Relaxed point defects in Ag2Ga2SeS3 (C2)

Each is one defect in a periodic cell, named by the atoms that it adds and removes. Nearby atoms may have rearranged, and its site needn't be the most stable one. Unless it was free, the lattice is the bulk crystal's, which may come from another functional.

Na in place of one Ga atom (Ag12Ga11NaS18Se6), loosely relaxed in r2SCAN:
48
Lattice="3.2289 -8.6473 5.1321 3.2289 8.6473 5.1321 -5.5389 0 10.3587" pbc="T T T"
Na 0.459 1.653 3.464
S 1.216 -1.479 3.606
Ag -0.59 -0.702 5.088
Se 2.851 -5.078 5.631
Ag 1.268 -2.965 5.667
Ag 1.371 3.127 5.855
S -0.543 1.396 6.577
S 1.706 -6.614 6.866
Ga 3.626 -0.146 6.974
Ga 3.744 5.746 7.084
S 1.784 -1.338 7.627
S 1.911 4.583 7.807
Ga -0.067 -5.668 8.09
Ga 0.003 -0.074 8.298
Ga -0.002 5.699 8.347
S 4.144 1.275 8.674
S 4.222 -4.344 8.811
S -1.73 -1.486 8.822
S -1.691 4.19 8.763
Ag 2.556 -2.708 9.625
Ag 2.373 2.851 9.592
Ag -3.368 0.218 9.709
Se 0.549 -4.549 10.151
Se 0.419 1.234 10.266
Se 0.22 7.077 10.326
Ag 4.541 -0.222 10.711
Ag -1.449 -2.967 10.906
Ag -1.591 2.942 11.005
S 2.443 4.43 11.649
S 2.706 -1.486 11.799
S -3.294 1.355 11.879
S -3.311 -4.394 11.962
Ga 0.875 -5.85 12.158
Ga 0.967 -0.064 12.198
Ga 0.736 5.778 12.301
S -0.966 -6.987 12.931
S -0.763 -1.41 12.858
S -0.978 4.459 12.955
Ga -2.523 -0.071 13.353
Ga -2.908 -5.902 13.65
Ga -2.839 5.628 13.659
S 1.575 1.435 13.831
Ag 0.069 -2.655 14.873
Ag -0.285 2.932 14.899
Se -2.287 1.216 15.413
Se -2.091 7.038 15.466
Ag 1.518 0.243 16.106
S -0.132 -1.546 17.03

Na in place of one Ga atom (Ag12Ga11NaS18Se6, charge +2), relaxed in r2SCAN:
48
Lattice="3.2289 -8.6473 5.1321 3.2289 8.6473 5.1321 -5.5389 0 10.3587" pbc="T T T"
Na 0.467 1.639 3.492
S 1.224 -1.474 3.625
S 1.049 4.302 3.717
Ag -0.608 -0.694 5.084
Se 2.826 -5.032 5.647
Ag 1.253 -2.917 5.723
Ag 1.408 3.091 5.886
S -0.53 1.396 6.571
S 1.735 -6.59 6.877
Ga 3.628 -0.13 6.986
Ga 3.777 5.749 7.097
S 1.795 -1.339 7.657
S 1.917 4.604 7.788
Ga -0.075 -5.669 8.099
Ga -0.023 -0.084 8.287
Ga -0.009 5.716 8.33
S 4.153 1.303 8.682
S -1.758 -1.521 8.785
S -1.689 4.199 8.77
Ag 2.351 2.857 9.546
Ag 2.559 -2.793 9.601
Ag -3.41 0.097 9.77
Se 0.525 -4.546 10.166
Se 0.41 1.239 10.253
Se 0.208 7.092 10.303
Ag 4.488 -0.14 10.75
Ag -1.457 -2.915 10.906
Ag -1.607 2.89 10.97
S 2.441 4.401 11.619
S 2.681 -1.5 11.743
S -3.289 1.329 11.857
S -3.29 -4.393 11.95
Ga 0.887 -5.858 12.168
Ga 0.966 -0.051 12.197
Ga 0.719 5.741 12.238
S -0.758 -1.403 12.852
S -0.998 4.421 12.929
S -0.934 -7.01 12.979
Ga -2.517 -0.091 13.385
Ga -2.869 -5.902 13.644
Ga -2.806 5.664 13.61
S 1.575 1.432 13.841
Ag 0.061 -2.653 14.858
Ag -0.239 2.948 14.908
Se -2.275 1.242 15.411
Se -2.15 7.066 15.486
Ag 1.539 0.266 16.125
S -0.136 -1.531 17.009

Na in place of one Ga atom (Ag12Ga11NaS18Se6, charge +1, atomic moments summing to 0.8 μB), relaxed in r2SCAN:
48
Lattice="3.2289 -8.6473 5.1321 3.2289 8.6473 5.1321 -5.5389 0 10.3587" pbc="T T T"
Na 0.463 1.644 3.499
S 1.216 -1.464 3.603
S 1.026 4.311 3.673
Ag -0.603 -0.701 5.085
Se 2.848 -5.044 5.617
Ag 1.263 -2.94 5.671
Ag 1.356 3.139 5.864
S -0.535 1.395 6.567
S 1.741 -6.589 6.869
Ga 3.622 -0.135 6.974
Ga 3.766 5.746 7.088
S 1.787 -1.344 7.631
S 1.919 4.603 7.797
Ga -0.061 -5.667 8.085
Ga -0.009 -0.082 8.285
Ga 0.001 5.715 8.336
S 4.146 1.299 8.663
S -1.755 -1.499 8.795
S -1.681 4.194 8.76
Ag 2.553 -2.754 9.612
Ag 2.352 2.853 9.568
Ag -3.418 0.144 9.755
Se 0.544 -4.55 10.153
Se 0.405 1.233 10.252
Se 0.21 7.083 10.316
Ag 4.498 -0.157 10.729
Ag -1.441 -2.937 10.9
Ag -1.62 2.912 10.984
S 2.452 4.419 11.63
S 2.694 -1.492 11.767
S -3.296 -4.387 11.941
S -3.303 1.341 11.87
Ga 0.885 -5.855 12.155
Ga 0.97 -0.053 12.191
Ga 0.733 5.753 12.262
S -0.759 -1.401 12.852
S -0.992 4.432 12.933
S -0.945 -6.992 12.958
Ga -2.512 -0.082 13.38
Ga -2.893 -5.894 13.635
Ga -2.822 5.657 13.605
S 1.585 1.436 13.829
Ag 0.054 -2.678 14.861
Ag -0.266 2.925 14.9
Se -2.296 1.24 15.411
Se -2.135 7.059 15.471
Ag 1.528 0.268 16.117
S -0.134 -1.528 16.999

Na in place of one Ga atom (Ag24Ga23NaS36Se12, charge -2), relaxed in r2SCAN:
96
Lattice="-8.7678 8.6473 5.2265 8.7678 8.6473 -5.2265 -6.4578 5.7649 -10.2643" pbc="T T T"
S 0.604 15.781 -12.863
Ga -0.966 11.457 -12.231
Ga -1.044 17.06 -12.225
S 3.406 12.898 -11.858
S -2.642 9.992 -11.72
S -2.896 15.789 -11.732
Ag 1.562 14.452 -11.007
Ag -4.552 11.537 -10.933
Ag -4.715 17.386 -10.929
Se -0.436 12.769 -10.287
Ag 3.498 11.595 -9.687
Ag -2.451 14.381 -9.673
Ag -2.425 8.69 -9.502
S -4.08 6.957 -8.868
S 1.696 10.021 -8.8
S -4.305 18.685 -8.794
S -4.28 12.896 -8.735
Ga -0.032 11.462 -8.318
Ga -6.033 14.282 -8.309
Ga -6.02 20.137 -8.293
Na -6.035 8.476 -8.145
S -1.845 16.028 -7.775
S -7.908 13.093 -7.727
S -1.864 10.311 -7.644
S -7.861 18.925 -7.643
Ga -3.575 5.623 -7.21
Ga 2.288 8.574 -7.118
Ga 2.337 14.342 -7.145
Ga -3.717 17.197 -7.14
Ga -9.704 14.316 -7.022
Ga -3.708 11.54 -6.935
S 6.569 10.049 -6.774
S 0.565 7.142 -6.658
S 0.625 12.906 -6.65
S -11.426 12.87 -6.566
S -5.438 15.763 -6.645
S -5.361 10.222 -6.376
Ag -1.101 14.591 -5.853
Ag -1.31 8.655 -5.788
Ag 4.779 11.587 -5.825
Ag -13.281 14.417 -5.77
Ag -7.258 17.325 -5.753
Ag -7.272 11.657 -5.747
Se -3.262 6.957 -5.193
Se 2.783 9.876 -5.166
Se -3.322 18.498 -5.161
Se -9.226 9.855 -5.13
Se -3.049 12.913 -5.063
Se -9.191 15.622 -5.074
Ag 6.63 8.676 -4.647
Ag 0.731 5.766 -4.5
Ag 0.8 11.515 -4.499
Ag -5.147 14.409 -4.479
Ag -5.153 8.685 -4.426
Ag -11.146 11.535 -4.399
S -1.117 4.207 -3.775
S 4.83 7.087 -3.656
S -7.012 7.124 -3.607
S -1.067 10.027 -3.629
S -7.002 12.917 -3.561
S -1.076 15.815 -3.614
Ga -2.776 5.685 -3.24
Ga -8.745 8.572 -3.184
Ga 3.147 8.562 -3.172
Ga -2.81 17.242 -3.177
Ga -2.757 11.507 -3.15
Ga -8.75 14.312 -3.108
S 1.31 7.339 -2.595
S 1.321 13.165 -2.613
S -4.605 4.473 -2.542
S -4.569 10.285 -2.485
S -4.643 16.016 -2.544
S -10.487 13.002 -2.438
Ga -0.482 2.92 -1.981
Ga -0.524 8.544 -1.963
Ga -6.428 11.464 -1.888
Ga -0.493 14.373 -1.926
S -2.248 7.119 -1.527
S -8.097 9.948 -1.461
S -2.179 12.906 -1.426
Ag -4.034 8.679 -0.589
Ag -10.004 11.315 -0.581
Ag -4.043 14.452 -0.638
Se -0.037 4.16 -0.093
Se -0.109 9.841 0.019
Se -0.066 15.683 0.019
Se -5.998 6.993 0.062
Se -6.014 12.776 0.084
Ag -2.018 5.67 0.638
Ag -7.972 8.657 0.756
Ag -2.023 11.567 0.754
S -3.88 4.191 1.6
S -3.863 10.017 1.579
Ga -5.546 5.663 2.019
Ga -5.577 11.466 2.066
S -7.43 10.269 2.623

Na in place of one Ga atom (Ag24Ga23NaS36Se12, charge -1, atomic moments summing to 0.8 μB), relaxed in r2SCAN:
96
Lattice="-8.7678 8.6473 5.2265 8.7678 8.6473 -5.2265 -6.4578 5.7649 -10.2643" pbc="T T T"
S 0.633 15.787 -12.871
Ga -0.94 11.467 -12.241
Ga -1.018 17.074 -12.236
S 3.4 12.919 -11.888
S -2.63 10.001 -11.739
S -2.863 15.792 -11.745
Ag -4.541 11.507 -10.982
Ag 1.542 14.455 -10.989
Ag -4.676 17.389 -10.938
Se -0.435 12.77 -10.286
Ag 3.516 11.602 -9.724
Ag -2.456 14.386 -9.669
Ag -2.298 8.681 -9.564
S -4.005 6.991 -8.906
S 1.724 10.021 -8.819
S -4.275 12.871 -8.76
S -4.283 18.682 -8.798
Ga -0.004 11.455 -8.328
Ga -6.009 14.284 -8.319
Ga -6.005 20.13 -8.315
Na -6.013 8.462 -8.219
S -1.83 16.021 -7.779
S -1.844 10.301 -7.662
S -7.883 13.086 -7.718
S -7.847 18.925 -7.657
Ga -3.579 5.634 -7.23
Ga 2.346 14.336 -7.157
Ga 2.309 8.575 -7.135
Ga -3.693 17.201 -7.14
Ga -3.68 11.534 -6.961
Ga -9.693 14.315 -7.036
S 6.587 10.048 -6.767
S 0.586 7.141 -6.671
S 0.635 12.904 -6.662
S -5.412 15.759 -6.653
S -11.416 12.87 -6.581
S -5.333 10.188 -6.412
Ag -1.115 14.551 -5.865
Ag -1.298 8.642 -5.812
Ag -7.229 11.619 -5.764
Ag 4.789 11.579 -5.832
Ag -13.264 14.396 -5.757
Ag -7.201 17.354 -5.77
Se -3.27 6.97 -5.216
Se 2.803 9.882 -5.178
Se -3.3 18.508 -5.161
Se -9.203 9.857 -5.133
Se -3.066 12.9 -5.078
Se -9.132 15.619 -5.094
Ag 6.664 8.65 -4.632
Ag 0.754 5.784 -4.517
Ag 0.813 11.511 -4.507
Ag -5.143 14.423 -4.481
Ag -5.148 8.71 -4.438
Ag -11.13 11.534 -4.411
S -1.108 4.227 -3.797
S 4.854 7.084 -3.674
S -6.986 7.14 -3.613
S -1.059 10.018 -3.65
S -6.988 12.907 -3.583
S -1.056 15.816 -3.639
Ga -2.786 5.678 -3.261
Ga -8.737 8.571 -3.175
Ga 3.173 8.572 -3.187
Ga -2.739 11.502 -3.161
Ga -2.79 17.245 -3.182
Ga -8.736 14.307 -3.116
S -4.599 4.465 -2.557
S 1.335 7.346 -2.604
S 1.341 13.157 -2.628
S -4.623 16.017 -2.556
S -4.564 10.281 -2.505
S -10.488 13.012 -2.455
Ga -0.484 2.914 -2.018
Ga -0.498 8.557 -1.974
Ga -0.476 14.371 -1.957
Ga -6.429 11.461 -1.895
S -2.235 7.124 -1.552
S -8.093 9.949 -1.455
S -2.161 12.907 -1.445
Ag -4.027 14.448 -0.659
Ag -4.01 8.683 -0.608
Ag -10 11.335 -0.602
Se -0.08 4.209 -0.132
Se -5.98 6.997 0.042
Se -0.085 9.848 0.009
Se -0.047 15.688 -0.004
Se -5.999 12.781 0.069
Ag -2.04 5.749 0.598
Ag -2.002 11.572 0.733
Ag -7.945 8.661 0.766
S -3.846 4.205 1.581
S -3.843 10.017 1.562
Ga -5.536 5.667 1.996
Ga -5.56 11.466 2.045
S -7.414 10.279 2.638
